Relaxed crystal structures

K5As4 (C2/m), relaxed in r2SCAN+rVV10:
{"group": "C2/m", "cell": {"a": 11.533, "b": 5.152, "c": 10.353, "beta": 113.12}, "sites": [["K", "2a", 0, 0, 0], ["K", "4i", 0.1073, 0, 0.3997], ["K", "4i", 0.2474, 0, 0.8319], ["As", "4i", 0.4026, 0, 0.3921], ["As", "4i", 0.4559, 0, 0.1887]]}

K5As4 (P21), relaxed in r2SCAN+rVV10:
{"group": "P2_1", "cell": {"a": 6.429, "b": 6.625, "c": 15.087, "beta": 103.94}, "sites": [["K", "2a", 0.6887, 0.4063, 0.0259], ["K", "2a", 0.3812, 0.6005, 0.3666], ["K", "2a", 0.5494, 0.1468, 0.2535], ["K", "2a", 0.9799, 0.8549, 0.1336], ["K", "2a", 0.0556, 0.0945, 0.425], ["As", "2a", 0.0363, 0.3132, 0.2221], ["As", "2a", 0.5078, 0.684, 0.1717], ["As", "2a", 0.2319, 0.4288, 0.106], ["As", "2a", 0.8353, 0.5697, 0.2888]]}

K3As2 (P21), relaxed in r2SCAN+rVV10:
{"group": "P2_1", "cell": {"a": 6.451, "b": 6.724, "c": 17.378, "beta": 92}, "sites": [["K", "2a", 0.6736, 0.4063, 0.0212], ["K", "2a", 0.2089, 0.5777, 0.3117], ["K", "2a", 0.4206, 0.1443, 0.2099], ["K", "2a", 0.9123, 0.8489, 0.112], ["K", "2a", 0.8408, 0.0471, 0.3428], ["K", "2a", 0.7006, 0.5456, 0.4689], ["As", "2a", 0.9282, 0.31, 0.1847], ["As", "2a", 0.4226, 0.6798, 0.1459], ["As", "2a", 0.1799, 0.4311, 0.088], ["As", "2a", 0.6965, 0.5606, 0.2426]]}

K5As4 (P21/c), relaxed in r2SCAN+rVV10:
{"group": "P2_1/c", "cell": {"a": 6.762, "b": 6.42, "c": 14.371, "beta": 99.47}, "sites": [["K", "2a", 0, 0, 0], ["K", "4e", 0.5509, 0.2941, 0.0813], ["K", "4e", 0.1199, 0.5488, 0.1881], ["As", "4e", 0.3038, 1.0388, 0.2176], ["As", "4e", 0.5453, 0.7965, 0.1598]]}

K5As4 (P21/c), relaxed in PBEsol:
{"group": "P2_1/c", "cell": {"a": 6.908, "b": 6.416, "c": 14.498, "beta": 101.93}, "sites": [["K", "2a", 0, 0, 0], ["K", "4e", 0.5364, 0.2823, 0.0819], ["K", "4e", 0.1215, 0.5367, 0.1948], ["As", "4e", 0.3025, 0.0318, 0.2192], ["As", "4e", 0.5277, 0.7843, 0.1587]]}

K5As4 (P21), relaxed in r2SCAN+rVV10:
{"group": "P2_1", "cell": {"a": 6.396, "b": 6.617, "c": 45.469, "beta": 93.63}, "sites": [["K", "2a", 0.3325, 0.4063, 0.0086], ["K", "2a", 0.8819, 0.5926, 0.1183], ["K", "2a", 0.634, 0.142, 0.0845], ["K", "2a", 0.1151, 0.8568, 0.0424], ["K", "2a", 0.2322, 0.0928, 0.1356], ["K", "2a", 0.7821, 0.9056, 0.2452], ["K", "2a", 0.9985, 0.3563, 0.2113], ["K", "2a", 0.4799, 0.6419, 0.1693], ["K", "2a", 0.4445, 0.4158, 0.2621], ["K", "2a", 0.9815, 0.5914, 0.376], ["K", "2a", 0.7458, 0.155, 0.334], ["K", "2a", 0.2284, 0.8613, 0.2971], ["K", "2a", 0.3867, 0.0711, 0.3878], ["K", "2a", 0.4902, 0.5736, 0.4589], ["K", "2a", 0.9694, 0.073, 0.4627], ["As", "2a", 0.1239, 0.3126, 0.0715], ["As", "2a", 0.6167, 0.6862, 0.0554], ["As", "2a", 0.8429, 0.4266, 0.0345], ["As", "2a", 0.3689, 0.5721, 0.0924], ["As", "2a", 0.4972, 0.1862, 0.1985], ["As", "2a", 0.9903, 0.8126, 0.1824], ["As", "2a", 0.7449, 0.0721, 0.1615], ["As", "2a", 0.2712, 0.9265, 0.2194], ["As", "2a", 0.2331, 0.3201, 0.3256], ["As", "2a", 0.7305, 0.6913, 0.31], ["As", "2a", 0.9577, 0.4381, 0.2877], ["As", "2a", 0.482, 0.574, 0.3471]]}

K5As4 (I41/a), relaxed in r2SCAN+rVV10:
{"group": "I4_1/a", "origin": 2, "cell": {"a": 13.662, "c": 6.42}, "sites": [["K", "4b", 0, 0.25, 0.625], ["K", "16f", 0.0725, 0.0575, 0.2292], ["As", "16f", 0.1583, 0.0393, 0.7407]]}

K5As4 (P1), relaxed in r2SCAN+rVV10:
{"group": "P1", "cell": {"a": 6.417, "b": 6.717, "c": 22.024, "alpha": 85.85, "beta": 84.54, "gamma": 86.16}, "sites": [["K", "1a", 0.425, 0.5, 0.5], ["K", "1a", 0.6755, 0.2687, 0.1694], ["K", "1a", 0.0594, 0.4929, 0.3787], ["K", "1a", 0.3901, -0.0153, 0.3241], ["K", "1a", 0.8705, 0.7202, 0.2315], ["K", "1a", 0.8496, 0.0131, 0.4562], ["K", "1a", 0.3453, 0.8363, 0.1281], ["K", "1a", 0.9092, 0.0747, 0.9035], ["K", "1a", 0.6691, 0.6122, 0.9725], ["K", "1a", 0.1197, 0.3117, 0.0603], ["K", "1a", 0.2614, 0.5336, 0.8691], ["K", "1a", 0.8543, 0.4266, 0.6327], ["K", "1a", 0.0211, 0.8261, 0.7216], ["K", "1a", 0.5251, 0.1066, 0.7958], ["K", "1a", 0.4324, 0.9757, 0.6175], ["As", "1a", 0.8813, 0.1615, 0.3009], ["As", "1a", 0.3673, 0.5439, 0.2558], ["As", "1a", 0.1538, 0.286, 0.2201], ["As", "1a", 0.5977, 0.4204, 0.3365], ["As", "1a", 0.1588, 0.7744, 0.9974], ["As", "1a", 0.6221, 0.1405, 0.0315], ["As", "1a", 0.8637, 0.8739, 0.0736], ["As", "1a", 0.3901, 0.0421, 0.955], ["As", "1a", 0.5323, 0.6647, 0.7379], ["As", "1a", 1.0446, 0.2847, 0.7658], ["As", "1a", 0.7755, 0.5193, 0.8142], ["As", "1a", 0.3276, 0.4286, 0.6904]]}

K5As4 (C2), relaxed in r2SCAN+rVV10:
{"group": "C2", "cell": {"a": 30.869, "b": 6.673, "c": 6.368, "beta": 95.28}, "sites": [["K", "2a", 0, 0.1653, 0], ["K", "2b", 0, 0.63, 0.5], ["K", "4c", 0.2329, 0.3605, 0.6635], ["K", "4c", 0.0841, 0.6505, 0.0624], ["K", "4c", 0.1243, 0.1227, 0.3772], ["K", "4c", 0.1888, 0.8422, 0.8787], ["As", "4c", 0.1379, 0.2947, 0.8675], ["As", "4c", 0.1714, 0.6649, 0.3778], ["As", "4c", 0.1965, 0.4001, 0.1407], ["As", "4c", 0.1135, 0.5592, 0.596]]}

K5As4 (P-1), relaxed in r2SCAN+rVV10:
{"group": "P-1", "cell": {"a": 6.435, "b": 6.717, "c": 28.566, "alpha": 90.43, "beta": 91.11, "gamma": 91.11}, "sites": [["K", "1a", 0, 0, 0], ["K", "1f", 0.5, 0, 0.5], ["K", "2i", 0.5566, 0.8362, 0.238], ["K", "2i", 0.0659, 0.0307, 0.4107], ["K", "2i", 0.3022, 0.5793, 0.354], ["K", "2i", 0.7949, 0.2865, 0.2922], ["K", "2i", 0.7513, 0.507, 0.4409], ["K", "2i", 0.2099, 0.3111, 0.2097], ["K", "2i", 0.711, 0.5114, 0.0404], ["K", "2i", 0.4547, 0.0455, 0.0928], ["K", "2i", 0.9779, 0.7623, 0.1574], ["As", "2i", 0.8005, 0.7445, 0.3382], ["As", "2i", 0.3039, 0.1153, 0.3129], ["As", "2i", 0.0584, 0.8613, 0.2793], ["As", "2i", 0.5683, 1.001, 0.3723], ["As", "2i", 0.9633, 0.2167, 0.1097], ["As", "2i", 0.474, 0.5893, 0.1387], ["As", "2i", 0.7099, 0.3316, 0.1696], ["As", "2i", 0.2057, 0.4768, 0.0791]]}

K5As4 (C2/m), relaxed in PBEsol:
{"group": "C2/m", "cell": {"a": 11.596, "b": 5.126, "c": 10.322, "beta": 112.48}, "sites": [["K", "2a", 0, 0, 0], ["K", "4i", 0.1065, 0, 0.398], ["K", "4i", 0.2455, 0, 0.8305], ["As", "4i", 0.4035, 0, 0.3932], ["As", "4i", 0.4564, 0, 0.188]]}
